Relaxed structures from a DFT study of Cd on Al's site in AlN (P63mc)

They can include metastable forms and reference structures, such as a clean host or a free molecule. Learned potentials proposed many of the starting structures, and made any amorphous part.

A periodic cell (Al79CdN80, net moment 1 μB), relaxed in HSE06:
160
Lattice="-12.4285 0 0 6.2142 -5.3817 9.9579 -1.5536 13.4542 0" pbc="T T T"
Al -7.75 4.498 0.004
Al -4.663 4.479 0.002
Al -1.567 4.502 0.001
Al -9.309 7.154 0.002
Al -6.21 7.177 0.002
Al -3.122 7.159 0.003
Al -6.214 12.562 0.003
N -7.759 -0.897 1.903
N -4.66 -0.891 1.904
N -1.561 -0.896 1.903
N -9.315 1.804 1.903
N -6.214 1.792 1.899
N -3.107 1.794 1.9
N -0.006 1.805 1.904
N -10.876 4.483 1.898
N -7.76 4.488 1.906
N -4.661 4.482 1.904
N -1.559 4.489 1.901
N -9.316 7.165 1.905
N -6.211 7.175 1.904
N -3.113 7.167 1.905
N -0.001 7.174 1.899
N -10.87 9.854 1.901
N -7.766 9.866 1.902
N -4.662 9.868 1.902
N -1.558 9.855 1.901
N -10.874 -0.897 2.181
Al -7.765 0.898 2.491
Al -4.66 0.9 2.491
Al -1.555 0.9 2.491
Al -10.875 0.972 2.522
Al -9.317 3.601 2.489
Al -6.212 3.584 2.489
Al -3.107 3.588 2.49
Al -0.006 3.601 2.492
Al -10.876 6.277 2.486
Al -7.76 6.279 2.497
Al -4.665 6.274 2.497
Al -1.555 6.279 2.489
Al -9.314 8.957 2.486
Al -6.213 8.967 2.492
Al -3.115 8.959 2.486
Al 0 8.965 2.489
Al -10.812 11.621 2.521
Al -1.616 11.622 2.521
Al -7.757 11.66 2.49
Al -4.67 11.661 2.49
N -9.313 -1.8 4.41
N -6.213 -1.79 4.387
N -3.108 -1.79 4.387
N -0.009 -1.8 4.41
N -7.768 0.898 4.391
N -4.66 0.897 4.391
N -1.552 0.898 4.39
N 1.552 0.908 4.411
N -9.324 3.589 4.386
N -6.214 3.582 4.384
N -3.104 3.585 4.387
N -0.001 3.591 4.392
N -7.764 6.279 4.399
N -4.664 6.277 4.399
N -1.552 6.278 4.386
N 1.551 6.277 4.384
N -9.323 8.969 4.382
N -6.214 8.968 4.396
N -3.106 8.969 4.382
N 0 8.969 4.39
Al -7.759 -0.891 4.988
Al -4.66 -0.896 4.982
Al -1.562 -0.891 4.989
Al 1.553 -0.897 4.981
Al -9.313 1.801 4.988
Al -6.213 1.793 4.981
Al -3.107 1.794 4.98
Al -0.009 1.802 4.99
Al -7.766 4.479 4.972
Al -4.66 4.476 4.973
Al -1.556 4.487 4.982
Al 1.554 4.487 4.981
Al -9.326 7.176 4.971
Al -6.213 7.176 4.999
Al -3.104 7.176 4.972
Al 0 7.173 4.977
Al -7.773 9.869 4.972
Al -4.656 9.87 4.972
Al -1.555 9.854 4.989
Al 1.554 9.854 4.989
N -6.229 -3.576 6.861
N -3.091 -3.576 6.862
N 0.002 -3.589 6.884
N 3.105 -3.588 6.883
N -7.771 -0.892 6.881
N -4.66 -0.899 6.881
N -1.549 -0.893 6.881
N 1.553 -0.898 6.878
N -6.214 1.788 6.88
N -3.104 1.786 6.877
N 0 1.796 6.884
N 3.105 1.79 6.88
N -7.77 4.465 6.862
N -4.658 4.464 6.862
N -1.554 4.484 6.881
N 1.554 4.485 6.881
N -9.336 7.183 6.861
N -6.214 7.176 6.918
N -3.093 7.182 6.861
N 0 7.177 6.873
Al -6.218 -1.788 7.472
Al -3.102 -1.788 7.473
Al 0.001 -1.795 7.469
Al 3.106 -1.793 7.469
Al -7.77 0.899 7.472
Al -4.659 0.896 7.47
Al -1.551 0.898 7.473
Al 1.552 0.894 7.47
Al -6.214 3.585 7.465
Al -3.103 3.578 7.472
Al 0.001 3.59 7.473
Al 3.103 3.582 7.474
Al -7.802 6.257 7.45
Al -4.626 6.256 7.451
Al -1.548 6.28 7.47
Al 1.549 6.281 7.47
Al -6.214 9.012 7.451
Al -3.108 8.968 7.467
Al 0 8.966 7.471
Al 3.108 8.969 7.467
N -4.661 -4.226 9.309
N -4.446 6.15 9.309
N 4.446 6.151 9.307
N -1.554 -4.484 9.37
N 1.554 -4.481 9.37
N 4.66 -4.482 9.371
N 0.003 -1.797 9.37
N 3.104 -1.791 9.37
N -6.238 -1.749 9.368
N -3.083 -1.749 9.37
N -4.66 0.9 9.37
N -1.539 0.897 9.37
N 1.546 0.884 9.369
N 4.652 0.906 9.371
N -3.081 3.545 9.37
N 3.079 3.548 9.371
N -6.215 3.584 9.368
N 0.002 3.584 9.371
N -1.518 6.277 9.368
N 1.519 6.278 9.368
Cd -6.215 7.18 9.88
Al 0.001 -3.588 9.956
Al 3.106 -3.584 9.956
Al -6.234 -3.536 9.955
Al -3.087 -3.537 9.955
Al -4.661 -0.893 9.953
Al -6.215 1.791 9.955
Al -4.629 4.44 9.952
Al 4.629 4.442 9.952
Al -1.55 4.481 9.953
Al 1.55 4.485 9.954
Al -3.063 7.167 9.954
Al 3.063 7.169 9.954

A periodic cell (Al79CdN80, charge +1, net moment 2 μB), relaxed in HSE06:
160
Lattice="-12.4285 0 0 6.2142 -5.3817 9.9579 -1.5536 13.4542 0" pbc="T T T"
Al -3.118 1.808 -0.001
Al -12.465 1.869 0.003
Al -9.302 1.853 0.001
Al -7.752 4.497 0.005
Al -4.665 4.483 0.003
Al -1.571 4.508 0.002
Al -9.305 7.15 0.003
Al -6.209 7.177 0.004
Al -3.119 7.161 0.004
Al -10.838 9.789 0.006
Al -1.562 9.78 0.017
Al -4.662 9.863 0.002
Al -9.267 12.557 0.008
Al -6.212 12.565 0.002
Al -3.171 12.598 0.022
N -7.764 -0.9 1.9
N -4.656 -0.894 1.897
N -1.552 -0.892 1.903
N -9.321 1.8 1.899
N -6.217 1.788 1.897
N -3.107 1.793 1.898
N -0.007 1.807 1.902
N -10.877 4.484 1.898
N -7.762 4.487 1.907
N -4.661 4.483 1.904
N -1.559 4.491 1.901
N -9.315 7.165 1.906
N -6.21 7.177 1.908
N -3.11 7.173 1.904
N 0 7.176 1.899
N -10.869 9.852 1.901
N -7.764 9.866 1.901
N -4.657 9.87 1.902
N -1.551 9.86 1.902
N -10.873 -0.901 2.149
Al -7.768 0.899 2.492
Al -4.661 0.9 2.49
Al -1.556 0.908 2.5
Al -10.879 0.972 2.526
Al -9.32 3.6 2.488
Al -6.212 3.582 2.485
Al -3.107 3.588 2.489
Al -0.007 3.605 2.494
Al -10.875 6.276 2.487
Al -7.76 6.277 2.497
Al -4.662 6.275 2.495
Al -1.554 6.28 2.49
Al -9.31 8.956 2.488
Al -6.211 8.969 2.492
Al -3.115 8.96 2.493
Al 0.005 8.961 2.5
Al -10.813 11.617 2.529
Al -1.611 11.623 2.535
Al -7.756 11.659 2.49
Al -4.669 11.661 2.495
N -9.315 -1.8 4.411
N -6.214 -1.787 4.384
N -3.105 -1.788 4.388
N -0.007 -1.8 4.413
N -7.77 0.897 4.388
N -4.66 0.896 4.388
N -1.551 0.897 4.392
N 1.551 0.904 4.409
N -9.325 3.586 4.385
N -6.213 3.579 4.381
N -3.102 3.583 4.385
N -0.001 3.59 4.391
N -7.763 6.28 4.406
N -4.661 6.277 4.401
N -1.552 6.278 4.388
N 1.551 6.277 4.385
N -9.324 8.972 4.382
N -6.213 8.972 4.398
N -3.104 8.971 4.387
N -0.001 8.97 4.394
Al -7.76 -0.89 4.989
Al -4.66 -0.895 4.981
Al -1.561 -0.889 4.994
Al 1.554 -0.897 4.988
Al -9.314 1.798 4.987
Al -6.212 1.789 4.977
Al -3.108 1.792 4.98
Al -0.009 1.802 4.992
Al -7.765 4.471 4.96
Al -4.659 4.47 4.964
Al -1.555 4.484 4.979
Al 1.553 4.485 4.977
Al -9.329 7.179 4.96
Al -6.208 7.181 4.981
Al -3.101 7.175 4.97
Al 0 7.172 4.977
Al -7.775 9.874 4.966
Al -4.654 9.874 4.972
Al -1.553 9.855 4.996
Al 1.553 9.856 4.991
N -6.235 -3.571 6.856
N -3.095 -3.575 6.865
N -0.001 -3.59 6.889
N 3.102 -3.587 6.885
N -7.774 -0.891 6.88
N -4.661 -0.899 6.879
N -1.549 -0.894 6.883
N 1.551 -0.897 6.881
N -6.214 1.786 6.877
N -3.103 1.784 6.876
N 0.001 1.796 6.884
N 3.105 1.791 6.88
N -7.766 4.464 6.858
N -4.657 4.459 6.858
N -1.552 4.482 6.88
N 1.556 4.486 6.878
N -9.333 7.185 6.86
N -6.208 7.182 6.919
N -3.095 7.179 6.867
N 0.001 7.177 6.876
Al -4.628 6.245 7.418
Al -7.791 6.261 7.373
Al -6.223 9.024 7.429
Al -6.221 -1.781 7.468
Al -3.103 -1.783 7.47
Al 0 -1.794 7.473
Al 3.104 -1.79 7.47
Al -7.77 0.899 7.47
Al -4.658 0.895 7.468
Al -1.549 0.897 7.473
Al 1.551 0.895 7.471
Al -6.21 3.576 7.456
Al -3.099 3.573 7.466
Al 0.002 3.588 7.47
Al 3.103 3.581 7.461
Al -1.546 6.275 7.462
Al 1.55 6.279 7.455
Al -3.11 8.969 7.466
Al -0.001 8.968 7.47
Al 3.105 8.978 7.46
N -4.685 -4.226 9.3
N -4.463 6.128 9.303
N 4.439 6.143 9.281
N -1.566 -4.49 9.372
N 1.552 -4.484 9.37
N 4.658 -4.471 9.367
N -3.09 -1.752 9.369
N 0.001 -1.798 9.372
N 3.102 -1.787 9.37
N -6.241 -1.741 9.365
N -4.656 0.901 9.369
N -1.537 0.895 9.371
N 1.549 0.891 9.371
N 4.652 0.911 9.369
N -3.076 3.544 9.367
N -6.208 3.579 9.364
N 0.009 3.586 9.371
N 3.092 3.569 9.365
N -1.524 6.27 9.364
N 1.546 6.276 9.361
Cd -6.159 7.227 9.879
Al -0.002 -3.588 9.956
Al -4.664 -0.888 9.954
Al -6.212 1.78 9.956
Al -1.545 4.473 9.956

A periodic cell (Al79CdN80, net moment 1 μB), relaxed in HSE06:
160
Lattice="-12.4285 0 0 6.2142 -5.3817 9.9579 -1.5536 13.4542 0" pbc="T T T"
Al -7.75 4.499 0.002
Al -4.663 4.48 0
Al -1.566 4.502 -0.001
Al -9.309 7.155 0
Al -6.209 7.178 0
Al -3.122 7.159 0.001
Al -6.213 12.563 0.001
N -7.758 -0.896 1.901
N -4.66 -0.891 1.902
N -1.561 -0.895 1.901
N -9.314 1.804 1.901
N -6.213 1.792 1.897
N -3.106 1.795 1.898
N -0.005 1.805 1.902
N -10.875 4.484 1.896
N -7.759 4.489 1.903
N -4.66 4.483 1.902
N -1.558 4.489 1.899
N -9.316 7.165 1.903
N -6.211 7.176 1.902
N -3.112 7.168 1.903
N 0 7.175 1.897
N -10.869 9.855 1.899
N -7.765 9.866 1.9
N -4.661 9.868 1.9
N -1.557 9.856 1.899
N -10.874 -0.896 2.179
Al -7.765 0.899 2.489
Al -4.66 0.9 2.489
Al -1.555 0.9 2.489
Al -10.874 0.972 2.52
Al -9.316 3.601 2.487
Al -6.212 3.585 2.487
Al -3.106 3.588 2.488
Al -0.005 3.602 2.49
Al -10.875 6.277 2.484
Al -7.76 6.279 2.495
Al -4.664 6.275 2.495
Al -1.554 6.28 2.487
Al -9.313 8.958 2.483
Al -6.213 8.968 2.49
Al -3.114 8.959 2.484
Al 0.001 8.966 2.487
Al -10.811 11.622 2.518
Al -1.616 11.623 2.52
Al -7.757 11.661 2.488
Al -4.669 11.662 2.488
N -9.312 -1.799 4.408
N -6.213 -1.79 4.385
N -3.107 -1.789 4.385
N -0.009 -1.8 4.409
N -7.768 0.898 4.388
N -4.66 0.898 4.389
N -1.551 0.898 4.388
N 1.553 0.909 4.409
N -9.323 3.59 4.384
N -6.213 3.583 4.382
N -3.103 3.586 4.385
N -0.001 3.592 4.389
N -7.763 6.28 4.397
N -4.663 6.278 4.397
N -1.552 6.278 4.384
N 1.552 6.278 4.382
N -9.323 8.97 4.38
N -6.213 8.969 4.394
N -3.105 8.97 4.38
N 0 8.97 4.387
Al -7.758 -0.891 4.986
Al -4.66 -0.896 4.98
Al -1.562 -0.89 4.987
Al 1.554 -0.897 4.979
Al -9.312 1.801 4.986
Al -6.212 1.793 4.979
Al -3.107 1.794 4.978
Al -0.008 1.803 4.988
Al -7.765 4.479 4.97
Al -4.66 4.477 4.97
Al -1.555 4.487 4.979
Al 1.554 4.487 4.979
Al -9.325 7.177 4.969
Al -6.213 7.177 4.997
Al -3.103 7.177 4.97
Al 0.001 7.174 4.975
Al -7.772 9.87 4.969
Al -4.655 9.87 4.97
Al -1.554 9.854 4.987
Al 1.555 9.855 4.987
N -6.228 -3.576 6.859
N -3.091 -3.576 6.86
N 0.003 -3.589 6.882
N 3.106 -3.587 6.881
N -7.771 -0.892 6.879
N -4.659 -0.898 6.879
N -1.548 -0.893 6.879
N 1.553 -0.898 6.875
N -6.214 1.789 6.878
N -3.103 1.787 6.875
N 0.001 1.797 6.882
N 3.106 1.791 6.878
N -7.769 4.465 6.86
N -4.657 4.464 6.86
N -1.553 4.485 6.879
N 1.555 4.486 6.878
N -9.335 7.184 6.859
N -6.213 7.177 6.917
N -3.092 7.183 6.859
N 0.001 7.178 6.871
Al -7.802 6.257 7.449
Al -4.625 6.257 7.449
Al -6.213 9.013 7.449
Al -6.218 -1.787 7.47
Al -3.101 -1.787 7.471
Al 0.001 -1.794 7.467
Al 3.107 -1.792 7.467
Al -7.769 0.9 7.47
Al -4.658 0.896 7.468
Al -1.55 0.898 7.471
Al 1.552 0.895 7.468
Al -6.213 3.585 7.463
Al -3.103 3.579 7.47
Al 0.001 3.591 7.471
Al 3.104 3.583 7.471
Al -1.548 6.28 7.468
Al 1.549 6.281 7.468
Al -3.107 8.969 7.465
Al 0.001 8.967 7.469
Al 3.109 8.97 7.464
N -4.66 -4.226 9.307
N -4.446 6.151 9.307
N 4.446 6.151 9.306
N -1.553 -4.483 9.368
N 1.555 -4.48 9.368
N 4.661 -4.481 9.369
N 0.004 -1.796 9.368
N 3.104 -1.791 9.368
N -6.237 -1.749 9.366
N -3.082 -1.749 9.368
N -4.659 0.9 9.368
N -1.538 0.898 9.368
N 1.547 0.884 9.367
N 4.653 0.906 9.369
N -3.08 3.546 9.368
N 3.08 3.548 9.369
N -6.214 3.585 9.366
N 0.003 3.584 9.369
N -1.518 6.277 9.366
N 1.52 6.279 9.366
Al -4.629 4.441 9.95
Cd -6.214 7.18 9.878
Al 0.002 -3.587 9.954
Al 3.106 -3.584 9.954
Al -6.234 -3.536 9.953
Al -3.086 -3.537 9.953
Al -4.661 -0.892 9.95
Al -6.215 1.792 9.953
Al 4.63 4.443 9.95
Al -1.549 4.482 9.951
Al 1.55 4.486 9.952
Al -3.062 7.168 9.952
Al 3.063 7.17 9.952

A periodic cell (Al79CdN80, charge -1), relaxed in HSE06:
160
Lattice="-12.4285 0 0 6.2142 -5.3817 9.9579 -1.5536 13.4542 0" pbc="T T T"
Al -9.312 7.158 0.001
Cd -12.428 12.561 0.03
Al -6.214 12.561 0.005
N -7.766 -0.901 1.906
N -4.66 -0.894 1.905
N -1.554 -0.899 1.906
N -9.322 1.798 1.906
N -6.215 1.789 1.897
N -3.105 1.793 1.899
N 0.001 1.8 1.908
N -10.876 4.485 1.898
N -7.762 4.486 1.9
N -4.66 4.481 1.896
N -1.557 4.488 1.9
N -9.318 7.168 1.901
N -6.211 7.176 1.895
N -3.111 7.169 1.899
N 0 7.178 1.898
N -10.872 9.864 1.902
N -7.766 9.866 1.898
N -4.661 9.869 1.898
N -1.556 9.864 1.903
N -10.874 -0.897 2.21
Al -10.875 0.914 2.542
Al -7.774 0.893 2.488
Al -4.66 0.898 2.488
Al -1.547 0.894 2.489
Al -9.32 3.59 2.485
Al -6.213 3.582 2.481
Al -3.105 3.586 2.484
Al -0.002 3.591 2.49
Al -10.877 6.278 2.485
Al -7.763 6.279 2.488
Al -4.663 6.275 2.487
Al -1.553 6.28 2.485
Al -9.321 8.967 2.482
Al -6.213 8.97 2.484
Al -3.107 8.968 2.481
Al 0 8.977 2.488
Al -10.862 11.651 2.54
Al -7.767 11.662 2.488
Al -4.66 11.663 2.488
Al -1.566 11.651 2.54
N -9.29 -1.813 4.44
N -6.209 -1.79 4.386
N -3.111 -1.789 4.386
N -0.031 -1.813 4.439
N -7.769 0.897 4.393
N -4.66 0.898 4.39
N -1.552 0.898 4.394
N 1.553 0.934 4.441
N -9.322 3.594 4.384
N -6.213 3.581 4.375
N -3.103 3.586 4.382
N -0.004 3.596 4.393
N -7.764 6.279 4.385
N -4.663 6.275 4.384
N -1.552 6.279 4.381
N 1.551 6.278 4.382
N -9.321 8.966 4.377
N -6.213 8.969 4.383
N -3.108 8.965 4.376
N 0 8.97 4.392
Al 1.553 -0.898 4.937
Al -7.758 -0.896 4.995
Al -4.66 -0.898 4.98
Al -1.563 -0.896 4.995
Al -9.316 1.805 4.994
Al -6.214 1.793 4.978
Al -3.106 1.794 4.978
Al -0.006 1.806 4.995
Al -7.764 4.481 4.966
Al -4.661 4.477 4.966
Al -1.557 4.489 4.979
Al 1.555 4.487 4.979
Al -9.323 7.176 4.965
Al -6.213 7.177 4.986
Al -3.106 7.176 4.965
Al 0 7.175 4.976
Al -7.772 9.868 4.966
Al -4.655 9.869 4.966
Al -1.56 9.854 4.994
Al 1.56 9.855 4.994
N -4.66 4.464 6.85
N -3.093 7.183 6.85
N -6.23 -3.578 6.852
N -3.09 -3.578 6.852
N 0.002 -3.597 6.89
N 3.106 -3.596 6.891
N -7.764 -0.89 6.889
N -4.66 -0.899 6.881
N -1.556 -0.891 6.889
N 1.553 -0.898 6.865
N -6.212 1.79 6.878
N -3.106 1.79 6.877
N -0.006 1.801 6.892
N 3.112 1.796 6.888
N -7.766 4.466 6.851
N -1.556 4.487 6.88
N 1.556 4.487 6.88
N -9.334 7.183 6.85
N -6.213 7.176 6.884
N 0 7.174 6.873
Al -6.216 -1.795 7.475
Al -3.104 -1.795 7.475
Al 0.003 -1.795 7.456
Al 3.105 -1.793 7.456
Al -7.766 0.9 7.474
Al -4.66 0.895 7.469
Al -1.554 0.899 7.475
Al 1.553 0.892 7.456
Al -6.213 3.59 7.462
Al -3.109 3.585 7.471
Al 0 3.594 7.474
Al 3.11 3.589 7.475
Al -7.791 6.264 7.451
Al -4.636 6.262 7.45
Al -1.555 6.283 7.471
Al 1.555 6.284 7.471
Al -6.214 9 7.451
Al -3.112 8.965 7.467
Al 0.001 8.963 7.474
Al 3.113 8.965 7.467
N -4.661 -4.233 9.282
N -4.45 6.152 9.28
N 4.45 6.154 9.281
N -1.556 -4.485 9.37
N 1.555 -4.482 9.373
N 4.663 -4.483 9.37
N -6.237 -1.754 9.371
N -3.084 -1.754 9.372
N 0.003 -1.798 9.364
N 3.105 -1.792 9.364
N -4.661 0.899 9.369
N -1.541 0.897 9.372
N 1.547 0.884 9.363
N 4.656 0.906 9.373
N -3.084 3.547 9.369
N -6.214 3.585 9.365
N 0.002 3.588 9.37
N 3.083 3.552 9.371
N -1.52 6.28 9.368
N 1.521 6.282 9.368
Al -6.217 -3.551 9.955
Al -3.104 -3.552 9.954
Al -0.003 -3.591 9.952
Al 3.111 -3.587 9.953
Al -4.662 -0.897 9.953
Al -1.538 -0.888 9.956
Al 1.552 -0.904 9.951
Al 4.65 -0.883 9.956
Al -6.214 1.797 9.955
Al 0.005 1.797 9.952
Al 3.094 1.781 9.956
Al -4.633 4.462 9.95
Al -1.553 4.486 9.951
Al 1.554 4.49 9.952
Al 4.634 4.464 9.951
Al -3.082 7.16 9.953
Al 3.082 7.162 9.953
